Relaxed structures: Cs2PdH2

In Cs2PdH2, a fraction x of the Pd atoms was replaced by Pt. Every composition used one cell of 10 atoms with 2 of these sites, and the atoms and the lattice relaxed.

Cs2PdH2 (I4/mmm), relaxed in vdW-DF3-opt2 (Quantum ESPRESSO):
{"group": "I4/mmm", "cell": {"a": 4.424, "c": 13.182}, "sites": [["Cs", "4e", 0, 0, 0.3608], ["H", "4e", 0, 0, 0.1289], ["Pd", "2a", 0, 0, 0]]}

Cs2PdH2 (I4/mmm), relaxed in r2SCAN+SOC (our DFT code):
{"group": "I4/mmm", "cell": {"a": 4.495, "c": 13.361}, "sites": [["Cs", "4e", 0, 0, 0.3621], ["H", "4e", 0, 0, 0.1264], ["Pd", "2a", 0, 0, 0]]}

Cs4PdPtH4 (Cmmm), relaxed in PBEsol (our DFT code):
{"group": "Cmmm", "cell": {"a": 6.196, "b": 13.11, "c": 6.197}, "sites": [["Cs", "4i", 0, 0.3634, 0], ["Cs", "4j", 0, 0.1367, 0.5], ["H", "4i", 0, 0.127, 0], ["H", "4j", 0, 0.3717, 0.5], ["Pd", "2c", 0, 0.5, 0.5], ["Pt", "2a", 0, 0, 0]]}

Cs4PdPtH4 (Cmmm), relaxed in vdW-DF3-opt2 (Quantum ESPRESSO):
{"group": "Cmmm", "cell": {"a": 6.229, "b": 13.11, "c": 6.229}, "sites": [["Cs", "4i", 0, 0.3615, 0], ["Cs", "4j", 0, 0.1382, 0.5], ["H", "4i", 0, 0.1279, 0], ["H", "4j", 0, 0.3704, 0.5], ["Pd", "2c", 0, 0.5, 0.5], ["Pt", "2a", 0, 0, 0]]}

Cs4PdPtH4 (Cmmm), relaxed in LDA (GPAW):
{"group": "Cmmm", "cell": {"a": 6.067, "b": 12.76, "c": 6.066}, "sites": [["Cs", "4i", 0, 0.3611, 0], ["Cs", "4j", 0, 0.1387, 0.5], ["H", "4i", 0, 0.1295, 0], ["H", "4j", 0, 0.3696, 0.5], ["Pd", "2c", 0, 0.5, 0.5], ["Pt", "2a", 0, 0, 0]]}

Cs4PdPtH4 (Cmmm), relaxed in r2SCAN+SOC (our DFT code):
{"group": "Cmmm", "cell": {"a": 6.329, "b": 13.302, "c": 6.33}, "sites": [["Cs", "4i", 0, 0.3631, 0], ["Cs", "4j", 0, 0.1368, 0.5], ["H", "4i", 0, 0.1249, 0], ["H", "4j", 0, 0.373, 0.5], ["Pd", "2c", 0, 0.5, 0.5], ["Pt", "2a", 0, 0, 0]]}

Cs2PtH2 (I4/mmm), relaxed in vdW-DF3-opt2 (Quantum ESPRESSO):
{"group": "I4/mmm", "cell": {"a": 4.389, "c": 13.029}, "sites": [["Cs", "4e", 0, 0, 0.3624], ["H", "4e", 0, 0, 0.1286], ["Pt", "2a", 0, 0, 0]]}

Cs2PtH2 (started in I4/mmm), relaxed in LDA (GPAW):
{"group": "Fmmm", "cell": {"a": 6.052, "b": 6.054, "c": 12.711}, "sites": [["Cs", "8i", 0, 0, 0.362], ["H", "8i", 0, 0, 0.13], ["Pt", "4a", 0, 0, 0]]}

Cs2PtH2 (I4/mmm), relaxed in r2SCAN+SOC (our DFT code):
{"group": "I4/mmm", "cell": {"a": 4.461, "c": 13.23}, "sites": [["Cs", "4e", 0, 0, 0.3641], ["H", "4e", 0, 0, 0.1255], ["Pt", "2a", 0, 0, 0]]}
